Relaxed structures: Fm-3m K2PtCl6(110) on I-42d CuInSe2(110)

2 cells of K2PtCl6(110) on 3 of CuInSe2(110), with [1-10] along [1-11]; the film is strained by +4.1% and +3.7% in the plane and −2.1% along its normal. The learned potential PET-MAD placed the film on the substrate, for up to three pairs of terminations. DFT then relaxed up to 6 Å on each side of the interface, with the rest of the substrate held and the rest of the film rigid, and the same atoms of each slab alone.

The interface (72 Cl, 33 Cu, 33 In, 24 K, 12 Pt and 66 Se atoms), relaxed in r2SCAN+rVV10:
240
Lattice="7.1032 0 0 -0.067 20.0671 0 0 0 56" pbc="T T F"
Se 2.552 0.927 6.798
Se 0.162 7.616 6.798
Se 4.876 14.305 6.798
Se 4.715 4.078 6.964
Se 2.325 10.767 6.964
Se 7.038 17.456 6.964
Cu 2.667 3.074 7.686
In 5.195 6.515 7.669
Cu 0.277 9.763 7.686
In 2.805 13.204 7.669
Cu 4.99 16.452 7.686
In 0.415 19.893 7.669
Cu 3.309 0.126 8.906
Cu 0.919 6.815 8.906
Cu 5.632 13.504 8.906
Se 1.193 4.343 9.01
Se 5.906 11.032 9.01
Se 3.516 17.721 9.01
In 5.916 3.265 9.111
In 3.526 9.954 9.111
In 1.136 16.643 9.111
Se 5.732 0.689 9.242
Se 3.342 7.378 9.242
Se 0.952 14.067 9.242
Se 2.285 0.762 11.01
Se 6.998 7.451 11.01
Se 4.608 14.14 11.01
In 2.359 3.377 11.133
Cu 4.705 6.684 11.117
In -0.031 10.066 11.133
Cu 2.314 13.372 11.117
In 4.682 16.756 11.133
Cu 7.028 20.061 11.117
Se 4.801 4.273 11.268
Se 2.411 10.962 11.268
Se 0.021 17.651 11.268
Se 5.988 0.937 13.058
Se 3.598 7.626 13.058
Se 1.207 14.315 13.058
In 3.552 0 13.182
Cu 5.908 3.345 13.182
In 1.161 6.689 13.182
Cu 3.518 10.034 13.182
In 5.875 13.378 13.182
Cu 1.128 16.723 13.182
Se 1.099 4.08 13.305
Se 5.812 10.769 13.305
Se 3.422 17.458 13.305
Se 4.65 4.08 15.104
Se 2.26 10.769 15.104
Se 6.973 17.458 15.104
In 0 0 15.227
Cu 2.357 3.345 15.227
In 4.713 6.689 15.227
Cu -0.034 10.034 15.227
In 2.323 13.378 15.227
Cu 4.68 16.723 15.227
Se 2.436 0.937 15.351
Se 0.046 7.626 15.351
Se 4.759 14.315 15.351
Se 1.241 4.282 17.15
Se 5.954 10.971 17.15
Se 3.564 17.66 17.15
Cu 3.552 0 17.273
In 5.908 3.345 17.273
Cu 1.161 6.689 17.273
In 3.518 10.034 17.273
Cu 5.875 13.378 17.273
In 1.128 16.723 17.273
Se 5.845 0.735 17.397
Se 3.455 7.424 17.397
Se 1.065 14.113 17.397
Se 2.294 0.735 19.195
Se 7.007 7.424 19.195
Se 4.617 14.113 19.195
Cu 0 0 19.319
In 2.357 3.345 19.319
Cu 4.713 6.689 19.319
In -0.034 10.034 19.319
Cu 2.323 13.378 19.319
In 4.68 16.723 19.319
Se 4.793 4.282 19.442
Se 2.403 10.971 19.442
Se 0.012 17.66 19.442
Se 5.988 0.937 21.241
Se 3.598 7.626 21.241
Se 1.207 14.315 21.241
In 3.552 0 21.364
Cu 5.908 3.345 21.364
In 1.161 6.689 21.364
Cu 3.518 10.034 21.364
In 5.875 13.378 21.364
Cu 1.128 16.723 21.364
Se 1.099 4.08 21.488
Se 5.812 10.769 21.488
Se 3.422 17.458 21.488
Se 6.957 17.492 23.237
Se 4.677 4.077 23.306
Se 2.256 10.745 23.276
Cu 2.401 3.298 23.37
In 4.719 6.695 23.411
In 2.304 13.341 23.401
Cu 4.677 16.7 23.417
In 7.063 0.028 23.454
Se 2.428 0.908 23.547
Se 0.026 7.697 23.479
Cu 7.031 10.128 23.478
Se 4.738 14.288 23.571
Se 1.196 4.368 25.148
In 1.214 16.677 25.308
Se 3.595 17.747 25.302
Cu 1.133 6.776 25.37
Se 5.92 11.041 25.412
In 5.921 3.381 25.529
Se 3.441 7.467 25.545
In 3.512 10.085 25.49
Se 0.914 14.106 25.465
Cu 3.422 0.118 25.637
Se 5.795 0.753 25.638
Cu 5.576 13.48 25.739
Cu 2.665 13.363 26.834
In 2.608 3.146 26.889
In 0.192 9.632 27.127
Cu 4.934 6.743 27.244
Cu 0.166 19.87 27.221
In 4.854 16.626 27.301
Se 0.15 7.131 27.469
Se 2.297 11.101 27.521
Se 0.184 17.466 27.504
Se 2.309 0.798 27.636
Se 4.748 4.353 27.647
Se 4.603 14.149 27.806
Cl 4.003 8.393 28.924
Cl 3.722 18.375 29.042
Cl 6.804 19.795 29.596
Cl 7.067 9.697 29.788
Cl 4.5 11.507 30.469
Cl 4.416 1.465 30.652
K 1.578 6.748 30.744
K 1.503 16.735 30.849
Pt 5.036 9.273 30.889
Pt 4.928 19.284 30.922
Cl 5.612 7.047 31.332
K 1.509 11.812 31.34
Cl 5.559 17.058 31.267
K 1.419 1.618 31.355
Cl 3.081 9.039 32.13
Cl 3.003 18.992 32.291
Cl 6.903 4.213 32.591
Cl 3.095 4.351 32.579
Cl 6.873 14.259 32.592
Cl 3.081 14.408 32.597
Cl 6.189 9.929 32.828
Cl 6.169 19.893 32.777
Cl 1.383 6.734 34.133
Pt 1.445 4.401 34.248
Cl 1.324 16.768 34.166
Pt 1.413 14.438 34.255
Cl 1.513 2.064 34.42
K 4.908 2.17 34.391
K 4.952 7.077 34.376
Cl 1.498 12.099 34.415
K 4.899 12.233 34.429
K 4.901 17.098 34.361
Cl 3.121 4.496 35.89
Cl 6.881 4.497 35.892
Cl 3.088 14.529 35.89
Cl 6.847 14.531 35.892
Cl 3.311 9.514 35.987
Cl 6.655 9.512 35.986
Cl 3.278 19.548 35.987
Cl 6.621 19.546 35.986
Cl 5.017 1.823 37.612
K 1.455 1.981 37.609
K 1.445 7.011 37.612
Cl 4.985 7.17 37.611
Pt 4.984 9.514 37.611
Cl 4.983 11.857 37.612
K 1.421 12.014 37.609
K 1.411 17.044 37.612
Cl 4.951 17.203 37.611
Pt 4.95 19.547 37.611
Cl 3.312 9.514 39.237
Cl 6.656 9.513 39.236
Cl 3.279 19.547 39.237
Cl 6.622 19.546 39.236
Cl 3.12 4.495 39.331
Cl 6.88 4.498 39.332
Cl 3.086 14.529 39.331
Cl 6.846 14.531 39.332
K 5.013 1.994 40.958
Cl 1.45 2.153 40.956
Pt 1.449 4.497 40.957
Cl 1.448 6.84 40.957
K 4.99 6.997 40.954
K 4.98 12.027 40.958
Cl 1.416 12.187 40.956
Pt 1.415 14.531 40.957
Cl 1.415 16.874 40.957
K 4.956 17.031 40.954
Cl 3.121 4.496 42.581
Cl 6.881 4.497 42.582
Cl 3.088 14.529 42.581
Cl 6.847 14.531 42.582
Cl 3.311 9.514 42.677
Cl 6.655 9.512 42.676
Cl 3.278 19.548 42.677
Cl 6.621 19.546 42.676
Cl 5.022 1.814 44.284
K 1.45 1.987 44.271
K 1.446 7.001 44.276
Cl 4.982 7.179 44.278
Pt 4.984 9.513 44.315
Cl 4.988 11.847 44.284
K 1.417 12.021 44.271
K 1.413 17.035 44.276
Cl 4.949 17.213 44.278
Pt 4.95 19.547 44.315
Cl 3.105 4.495 45.947
Cl 6.899 4.506 45.941
Cl 3.071 14.529 45.947
Cl 6.865 14.539 45.941
Cl 3.337 9.512 45.975
Cl 6.629 9.508 45.979
Cl 3.304 19.545 45.975
Cl 6.596 19.542 45.979
K 5.013 2.299 47.453
K 4.989 6.698 47.452
K 4.979 12.333 47.453
K 4.955 16.732 47.452
Cl 1.442 2.16 47.569
Pt 1.448 4.497 47.604
Cl 1.454 6.835 47.583
Cl 1.409 12.193 47.569
Pt 1.414 14.531 47.604
Cl 1.421 16.869 47.583
Cl 3.145 4.487 49.2
Cl 6.851 4.492 49.195
Cl 3.112 14.521 49.2
Cl 6.818 14.526 49.195

The strained slab of Fm-3m K2PtCl6(110) alone (72 Cl, 24 K and 12 Pt atoms), relaxed in r2SCAN+rVV10:
108
Lattice="7.1032 0 0 -0.067 20.0671 0 0 0 33.6" pbc="T T F"
Cl 3.289 9.542 6.896
Cl 6.673 9.534 6.893
Cl 3.256 19.575 6.896
Cl 6.639 19.567 6.893
Cl 5.021 1.842 8.519
Cl 4.977 7.206 8.525
Pt 4.983 9.541 8.488
Cl 4.988 11.876 8.519
Cl 4.944 17.24 8.525
Pt 4.949 19.574 8.488
K 1.458 1.683 8.614
K 1.438 7.365 8.616
K 1.425 11.717 8.614
K 1.405 17.399 8.616
Cl 3.092 4.52 10.118
Cl 6.902 4.527 10.12
Cl 3.323 9.547 10.144
Cl 6.645 9.538 10.141
Cl 3.058 14.553 10.118
Cl 6.869 14.561 10.12
Cl 3.29 19.58 10.144
Cl 6.611 19.571 10.141
K 5.01 2.027 11.79
Cl 1.445 2.191 11.797
Pt 1.446 4.524 11.773
Cl 1.448 6.856 11.797
K 4.987 7.017 11.793
K 4.976 12.061 11.79
Cl 1.411 12.225 11.797
Pt 1.413 14.557 11.773
Cl 1.414 16.889 11.797
K 4.953 17.051 11.793
Cl 3.119 4.523 13.408
Cl 6.878 4.524 13.409
Cl 3.085 14.557 13.408
Cl 6.845 14.558 13.409
Cl 3.309 9.542 13.505
Cl 6.652 9.54 13.504
Cl 3.276 19.575 13.505
Cl 6.619 19.573 13.504
Cl 5.014 1.851 15.13
K 1.452 2.008 15.127
K 1.443 7.038 15.13
Cl 4.982 7.197 15.129
Pt 4.981 9.541 15.129
Cl 4.981 11.884 15.13
K 1.419 12.041 15.127
K 1.409 17.072 15.13
Cl 4.949 17.231 15.129
Pt 4.948 19.575 15.129
Cl 3.118 4.523 16.849
Cl 6.878 4.525 16.85
Cl 3.31 9.541 16.755
Cl 6.654 9.54 16.754
Cl 3.084 14.556 16.849
Cl 6.844 14.558 16.85
Cl 3.277 19.575 16.755
Cl 6.62 19.573 16.754
K 5.011 2.021 18.476
Cl 1.448 2.181 18.474
Pt 1.446 4.525 18.475
Cl 1.446 6.867 18.475
K 4.987 7.025 18.472
K 4.977 12.055 18.476
Cl 1.414 12.214 18.474
Pt 1.413 14.558 18.475
Cl 1.413 16.901 18.475
K 4.954 17.058 18.472
Cl 3.119 4.523 20.099
Cl 6.878 4.524 20.1
Cl 3.085 14.557 20.099
Cl 6.845 14.558 20.1
Cl 3.309 9.542 20.195
Cl 6.652 9.54 20.195
Cl 3.276 19.575 20.195
Cl 6.619 19.573 20.195
Cl 5.019 1.841 21.802
K 1.448 2.014 21.789
K 1.444 7.029 21.794
Cl 4.98 7.207 21.796
Pt 4.981 9.541 21.833
Cl 4.986 11.875 21.802
K 1.414 12.048 21.789
K 1.411 17.062 21.794
Cl 4.946 17.24 21.796
Pt 4.948 19.574 21.833
Cl 3.102 4.523 23.465
Cl 6.896 4.533 23.459
Cl 3.335 9.539 23.493
Cl 6.627 9.536 23.497
Cl 3.069 14.556 23.465
Cl 6.863 14.567 23.459
Cl 3.301 19.573 23.493
Cl 6.593 19.569 23.497
K 5.011 2.326 24.971
K 4.986 6.726 24.97
K 4.977 12.36 24.971
K 4.953 16.759 24.97
Cl 1.44 2.187 25.087
Pt 1.445 4.525 25.122
Cl 1.452 6.863 25.101
Cl 1.407 12.22 25.087
Pt 1.412 14.558 25.122
Cl 1.419 16.896 25.101
Cl 3.143 4.515 26.718
Cl 6.849 4.52 26.713
Cl 3.109 14.548 26.718
Cl 6.816 14.553 26.713
